Relaxed structures from a DFT study of TiCpCl3 adsorbed on Al-terminated γ-TiAl(110)

They can include metastable forms and reference structures, such as a clean host or a free molecule. Learned potentials proposed many of the starting structures, and made any amorphous part.

A slab (Al48C5Cl3H5Ti37, net moment 0.6 μB), relaxed in rev-vdW-DF2 with the first 48 atoms held:
98
Lattice="12.1905 0 0 -4.0635 11.2331 0 0 0 27.5" pbc="T T F"
Al 0 1.404 6
Al 4.064 1.404 6
Al 8.127 1.404 6
Al 0 4.212 6
Al 4.064 4.212 6
Al 8.127 4.212 6
Al 0 7.021 6
Al 4.064 7.021 6
Al 8.127 7.021 6
Al 0 9.829 6
Al 4.064 9.829 6
Al 8.127 9.829 6
Ti 2.032 0 7.404
Ti 6.095 0 7.404
Ti 10.159 0 7.404
Ti 2.032 2.808 7.404
Ti 6.095 2.808 7.404
Ti 10.159 2.808 7.404
Ti -2.032 5.617 7.404
Ti 2.032 5.617 7.404
Ti 6.095 5.617 7.404
Ti -2.032 8.425 7.404
Ti 2.032 8.425 7.404
Ti 6.095 8.425 7.404
Al 0 1.404 8.808
Al 4.064 1.404 8.808
Al 8.127 1.404 8.808
Al 0 4.212 8.808
Al 4.064 4.212 8.808
Al 8.127 4.212 8.808
Al 0 7.021 8.808
Al 4.064 7.021 8.808
Al 8.127 7.021 8.808
Al 0 9.829 8.808
Al 4.064 9.829 8.808
Al 8.127 9.829 8.808
Ti 2.032 0 10.212
Ti 6.095 0 10.212
Ti 10.159 0 10.212
Ti 2.032 2.808 10.212
Ti 6.095 2.808 10.212
Ti 10.159 2.808 10.212
Ti -2.032 5.617 10.212
Ti 2.032 5.617 10.212
Ti 6.095 5.617 10.212
Ti -2.032 8.425 10.212
Ti 2.032 8.425 10.212
Ti 6.095 8.425 10.212
Al 0.001 1.405 11.637
Al 4.06 1.394 11.624
Al 8.129 1.418 11.639
Al 0.007 4.213 11.638
Al 4.062 4.208 11.625
Al 0.007 7.02 11.638
Al 4.064 7.024 11.626
Al 0 9.822 11.636
Al 4.067 9.841 11.624
Al 8.123 9.819 11.64
Al 8.123 4.22 11.652
Al 8.121 7.013 11.652
Ti 6.097 0.007 13.033
Ti 10.166 0.011 13.045
Ti 2.048 2.802 13.04
Ti 2.074 5.616 13.037
Ti 2.056 8.429 13.037
Ti -2.042 11.214 13.042
Ti 6.061 2.816 13.051
Ti 10.175 2.826 13.068
Ti -2.002 5.616 13.083
Ti 6.033 5.617 13.073
Ti -2.026 8.405 13.067
Ti 6.062 8.42 13.056
Al 4.055 1.372 14.342
Al 4.062 9.862 14.345
Al 0.016 1.405 14.37
Al 8.119 1.424 14.362
Al 0.054 4.216 14.389
Al 8.098 4.221 14.377
Al 0.053 7.021 14.383
Al 8.096 7.009 14.379
Al 0.015 9.819 14.362
Al 8.115 9.815 14.368
Al 4.038 4.195 14.492
Al 4.037 7.035 14.498
Cl 4.04 3.895 16.919
Cl 3.953 7.324 16.929
Cl 0.807 5.523 17.45
Ti 2.945 5.576 18.183
H 5.422 4.6 19.677
H 4.957 7.243 19.802
C 4.473 5.069 19.921
C 4.227 6.46 19.986
H 3.098 3.312 20.147
C 3.243 4.389 20.152
C 2.847 6.656 20.255
H 2.341 7.616 20.332
C 2.24 5.374 20.37
H 1.185 5.183 20.55

A slab (Al48C5Cl3H5Ti37, net moment 0.5 μB), relaxed in rev-vdW-DF2 with the first 48 atoms held:
98
Lattice="12.1905 0 0 -4.0635 11.2331 0 0 0 27.5" pbc="T T F"
Al 0 1.404 6
Al 4.064 1.404 6
Al 8.127 1.404 6
Al 0 4.212 6
Al 4.064 4.212 6
Al 8.127 4.212 6
Al 0 7.021 6
Al 4.064 7.021 6
Al 8.127 7.021 6
Al 0 9.829 6
Al 4.064 9.829 6
Al 8.127 9.829 6
Ti 2.032 0 7.404
Ti 6.095 0 7.404
Ti 10.159 0 7.404
Ti 2.032 2.808 7.404
Ti 6.095 2.808 7.404
Ti 10.159 2.808 7.404
Ti -2.032 5.617 7.404
Ti 2.032 5.617 7.404
Ti 6.095 5.617 7.404
Ti -2.032 8.425 7.404
Ti 2.032 8.425 7.404
Ti 6.095 8.425 7.404
Al 0 1.404 8.808
Al 4.064 1.404 8.808
Al 8.127 1.404 8.808
Al 0 4.212 8.808
Al 4.064 4.212 8.808
Al 8.127 4.212 8.808
Al 0 7.021 8.808
Al 4.064 7.021 8.808
Al 8.127 7.021 8.808
Al 0 9.829 8.808
Al 4.064 9.829 8.808
Al 8.127 9.829 8.808
Ti 2.032 0 10.212
Ti 6.095 0 10.212
Ti 10.159 0 10.212
Ti 2.032 2.808 10.212
Ti 6.095 2.808 10.212
Ti 10.159 2.808 10.212
Ti -2.032 5.617 10.212
Ti 2.032 5.617 10.212
Ti 6.095 5.617 10.212
Ti -2.032 8.425 10.212
Ti 2.032 8.425 10.212
Ti 6.095 8.425 10.212
Al 0 1.4 11.626
Al 4.057 1.405 11.637
Al 0.002 4.216 11.626
Al 4.057 4.212 11.637
Al 0.003 7.03 11.624
Al 4.063 7.02 11.637
Al 8.126 7.007 11.639
Al 0 9.836 11.636
Al 4.068 9.839 11.64
Al 8.123 9.817 11.625
Al 8.134 1.412 11.652
Al 8.132 4.205 11.652
Ti 1.991 2.809 13.035
Ti 2.016 5.623 13.039
Ti -2.034 8.417 13.034
Ti 2.042 8.444 13.042
Ti 6.089 8.414 13.046
Ti -2.055 11.229 13.037
Ti 6.089 0.019 13.067
Ti 10.192 0.005 13.056
Ti 6.065 2.808 13.082
Ti 10.221 2.808 13.075
Ti -1.997 5.608 13.053
Ti 6.079 5.599 13.067
Al 0.009 7.052 14.343
Al 8.129 9.796 14.345
Al 4.011 1.404 14.383
Al 8.158 1.415 14.378
Al 4.01 4.21 14.388
Al 8.155 4.204 14.377
Al 4.048 7.02 14.371
Al 8.134 7.001 14.362
Al -0.015 9.838 14.362
Al 4.075 9.843 14.368
Al 0.028 1.389 14.496
Al 0.028 4.229 14.493
Cl 0.121 1.101 16.931
Cl 0.06 4.519 16.928
Cl 3.304 2.87 17.425
Ti 1.168 2.835 18.171
H 10.79 3.308 19.68
H 11.836 0.837 19.917
C -0.368 3.072 19.924
C 0.184 1.771 20.046
C 0.683 4.017 20.108
H 0.586 5.098 20.057
C 1.571 1.902 20.301
C 1.88 3.289 20.345
H 2.284 1.086 20.398
H 2.869 3.716 20.485

A slab (Al48C5Cl3H5Ti37, net moment 0.6 μB), relaxed in rev-vdW-DF2 with the first 48 atoms held:
98
Lattice="12.1905 0 0 -4.0635 11.2331 0 0 0 27.5" pbc="T T F"
Al 0 1.404 6
Al 4.064 1.404 6
Al 8.127 1.404 6
Al 0 4.212 6
Al 4.064 4.212 6
Al 8.127 4.212 6
Al 0 7.021 6
Al 4.064 7.021 6
Al 8.127 7.021 6
Al 0 9.829 6
Al 4.064 9.829 6
Al 8.127 9.829 6
Ti 2.032 0 7.404
Ti 6.095 0 7.404
Ti 10.159 0 7.404
Ti 2.032 2.808 7.404
Ti 6.095 2.808 7.404
Ti 10.159 2.808 7.404
Ti -2.032 5.617 7.404
Ti 2.032 5.617 7.404
Ti 6.095 5.617 7.404
Ti -2.032 8.425 7.404
Ti 2.032 8.425 7.404
Ti 6.095 8.425 7.404
Al 0 1.404 8.808
Al 4.064 1.404 8.808
Al 8.127 1.404 8.808
Al 0 4.212 8.808
Al 4.064 4.212 8.808
Al 8.127 4.212 8.808
Al 0 7.021 8.808
Al 4.064 7.021 8.808
Al 8.127 7.021 8.808
Al 0 9.829 8.808
Al 4.064 9.829 8.808
Al 8.127 9.829 8.808
Ti 2.032 0 10.212
Ti 6.095 0 10.212
Ti 10.159 0 10.212
Ti 2.032 2.808 10.212
Ti 6.095 2.808 10.212
Ti 10.159 2.808 10.212
Ti -2.032 5.617 10.212
Ti 2.032 5.617 10.212
Ti 6.095 5.617 10.212
Ti -2.032 8.425 10.212
Ti 2.032 8.425 10.212
Ti 6.095 8.425 10.212
Al -0.003 1.394 11.639
Al 4.064 1.396 11.637
Al 8.131 1.417 11.624
Al 0.001 4.213 11.636
Al 4.061 4.202 11.624
Al 8.128 4.227 11.64
Al 0.007 7.022 11.636
Al 4.061 7.017 11.626
Al 0.007 9.829 11.639
Al 4.064 9.833 11.625
Al 8.122 7.028 11.652
Al 8.121 9.82 11.652
Ti 6.121 0.004 13.04
Ti 2.022 2.788 13.042
Ti 6.097 2.817 13.034
Ti 10.166 2.82 13.044
Ti 2.047 5.61 13.036
Ti 2.074 8.426 13.036
Ti -2.015 5.634 13.066
Ti 6.058 5.625 13.056
Ti -2.002 8.425 13.083
Ti 6.033 8.423 13.074
Ti -2.025 11.213 13.068
Ti 6.064 11.229 13.052
Al 8.126 1.438 14.344
Al 4.054 4.181 14.343
Al -0.013 1.39 14.368
Al 4.078 1.395 14.363
Al 0.016 4.213 14.369
Al 8.12 4.233 14.362
Al 0.052 7.022 14.382
Al 8.099 7.029 14.377
Al 0.055 9.828 14.39
Al 8.095 9.818 14.378
Al 4.03 7.005 14.497
Al 4.043 9.846 14.494
Cl 3.911 6.713 16.926
Cl 4.064 10.138 16.923
Cl 0.795 8.591 17.434
Ti 2.928 8.478 18.178
H 5.442 9.308 19.686
H 4.821 6.697 19.818
C 4.465 8.897 19.925
C 4.138 7.523 19.994
C 3.276 9.648 20.147
H 3.194 10.732 20.138
H 2.185 6.481 20.328
C 2.747 7.409 20.254
C 2.215 8.724 20.361
H 1.173 8.977 20.531

A slab (Al48C5Cl3H5Ti37, net moment 0.6 μB), relaxed in rev-vdW-DF2 with the first 48 atoms held:
98
Lattice="12.1905 0 0 -4.0635 11.2331 0 0 0 27.5" pbc="T T F"
Al 0 1.404 6
Al 4.064 1.404 6
Al 8.127 1.404 6
Al 0 4.212 6
Al 4.064 4.212 6
Al 8.127 4.212 6
Al 0 7.021 6
Al 4.064 7.021 6
Al 8.127 7.021 6
Al 0 9.829 6
Al 4.064 9.829 6
Al 8.127 9.829 6
Ti 2.032 0 7.404
Ti 6.095 0 7.404
Ti 10.159 0 7.404
Ti 2.032 2.808 7.404
Ti 6.095 2.808 7.404
Ti 10.159 2.808 7.404
Ti -2.032 5.617 7.404
Ti 2.032 5.617 7.404
Ti 6.095 5.617 7.404
Ti -2.032 8.425 7.404
Ti 2.032 8.425 7.404
Ti 6.095 8.425 7.404
Al 0 1.404 8.808
Al 4.064 1.404 8.808
Al 8.127 1.404 8.808
Al 0 4.212 8.808
Al 4.064 4.212 8.808
Al 8.127 4.212 8.808
Al 0 7.021 8.808
Al 4.064 7.021 8.808
Al 8.127 7.021 8.808
Al 0 9.829 8.808
Al 4.064 9.829 8.808
Al 8.127 9.829 8.808
Ti 2.032 0 10.212
Ti 6.095 0 10.212
Ti 10.159 0 10.212
Ti 2.032 2.808 10.212
Ti 6.095 2.808 10.212
Ti 10.159 2.808 10.212
Ti -2.032 5.617 10.212
Ti 2.032 5.617 10.212
Ti 6.095 5.617 10.212
Ti -2.032 8.425 10.212
Ti 2.032 8.425 10.212
Ti 6.095 8.425 10.212
Al 0 1.411 11.637
Al 4.067 1.415 11.64
Al 8.123 1.392 11.624
Al -0.007 4.213 11.638
Al 8.126 4.208 11.625
Al -0.007 7.02 11.636
Al 8.129 7.025 11.626
Al -0.001 9.828 11.636
Al 4.063 9.814 11.64
Al 8.13 9.839 11.624
Al 4.07 4.221 11.652
Al 4.069 7.013 11.653
Ti 2.042 0.02 13.042
Ti 10.134 2.804 13.038
Ti 10.117 5.616 13.035
Ti -2.047 8.432 13.037
Ti 2.025 11.222 13.045
Ti 6.093 11.224 13.034
Ti 2.025 2.829 13.068
Ti 6.128 2.813 13.053
Ti 2.001 5.616 13.083
Ti 6.159 5.618 13.075
Ti 2.015 8.407 13.066
Ti 6.133 8.416 13.056
Al 8.129 1.37 14.344
Al 8.137 9.86 14.343
Al -0.015 1.413 14.363
Al 4.076 1.419 14.368
Al -0.055 4.213 14.388
Al 4.095 4.224 14.378
Al -0.053 7.019 14.383
Al 4.091 7.012 14.377
Al -0.016 9.829 14.37
Al 4.07 9.808 14.362
Al 8.15 4.196 14.495
Al 8.161 7.036 14.497
Cl 8.166 3.901 16.924
Cl 8.267 7.328 16.928
Cl -0.775 5.504 17.416
Ti 9.285 5.579 18.174
H 6.848 4.569 19.714
H 7.264 7.223 19.805
C 7.792 5.059 19.939
C 8.011 6.455 19.986
H 9.205 3.332 20.161
C 9.039 4.406 20.158
C 9.391 6.682 20.232
H -2.311 7.651 20.292
C 10.025 5.413 20.351
H -1.105 5.244 20.518

A slab (Al48C5Cl3H5Ti37, net moment 0.6 μB), relaxed in rev-vdW-DF2 with the first 48 atoms held:
98
Lattice="12.1905 0 0 -4.0635 11.2331 0 0 0 27.5" pbc="T T F"
Al 0 1.404 6
Al 4.064 1.404 6
Al 8.127 1.404 6
Al 0 4.212 6
Al 4.064 4.212 6
Al 8.127 4.212 6
Al 0 7.021 6
Al 4.064 7.021 6
Al 8.127 7.021 6
Al 0 9.829 6
Al 4.064 9.829 6
Al 8.127 9.829 6
Ti 2.032 0 7.404
Ti 6.095 0 7.404
Ti 10.159 0 7.404
Ti 2.032 2.808 7.404
Ti 6.095 2.808 7.404
Ti 10.159 2.808 7.404
Ti -2.032 5.617 7.404
Ti 2.032 5.617 7.404
Ti 6.095 5.617 7.404
Ti -2.032 8.425 7.404
Ti 2.032 8.425 7.404
Ti 6.095 8.425 7.404
Al 0 1.404 8.808
Al 4.064 1.404 8.808
Al 8.127 1.404 8.808
Al 0 4.212 8.808
Al 4.064 4.212 8.808
Al 8.127 4.212 8.808
Al 0 7.021 8.808
Al 4.064 7.021 8.808
Al 8.127 7.021 8.808
Al 0 9.829 8.808
Al 4.064 9.829 8.808
Al 8.127 9.829 8.808
Ti 2.032 0 10.212
Ti 6.095 0 10.212
Ti 10.159 0 10.212
Ti 2.032 2.808 10.212
Ti 6.095 2.808 10.212
Ti 10.159 2.808 10.212
Ti -2.032 5.617 10.212
Ti 2.032 5.617 10.212
Ti 6.095 5.617 10.212
Ti -2.032 8.425 10.212
Ti 2.032 8.425 10.212
Ti 6.095 8.425 10.212
Al -0.007 1.401 11.64
Al 4.071 1.398 11.648
Al 8.13 1.406 11.629
Al -0.002 4.212 11.635
Al 4.063 4.199 11.639
Al 8.129 4.222 11.625
Al 0.004 7.03 11.639
Al 4.059 7.009 11.625
Al 8.126 7.027 11.635
Al 0.008 9.836 11.646
Al 4.064 9.826 11.629
Al 8.12 9.832 11.64
Ti 10.123 0 13.046
Ti 10.141 2.816 13.036
Ti -2.024 5.633 13.042
Ti 2.024 5.607 13.045
Ti 6.093 5.609 13.035
Ti 6.069 8.419 13.037
Ti 2.015 0 13.07
Ti 6.159 0.001 13.081
Ti 2.018 2.794 13.061
Ti 6.131 2.8 13.057
Ti -2.037 8.44 13.059
Ti 2.063 8.43 13.056
Al 8.133 4.242 14.344
Al 4.062 6.989 14.345
Al -0.046 1.401 14.379
Al 4.083 1.397 14.368
Al -0.016 4.21 14.368
Al 4.069 4.194 14.363
Al 0.009 7.033 14.368
Al 8.114 7.031 14.361
Al 0.02 9.838 14.364
Al 8.081 9.83 14.378
Al 8.149 1.422 14.505
Al 4.08 9.811 14.505
Cl 8.397 1.716 16.922
Cl 4.278 9.519 16.925
H 1.211 10.079 17.137
H 5.353 1.524 17.322
C 1.451 10.649 18.033
C 5.557 0.824 18.13
Ti 7.778 0.012 18.449
C 1.871 10.105 19.28
C 6.005 1.166 19.435
H 1.969 9.047 19.512
H 6.173 2.174 19.808
Cl 5.381 11.222 19.931
C 2.157 11.19 20.153
H 2.521 11.11 21.173
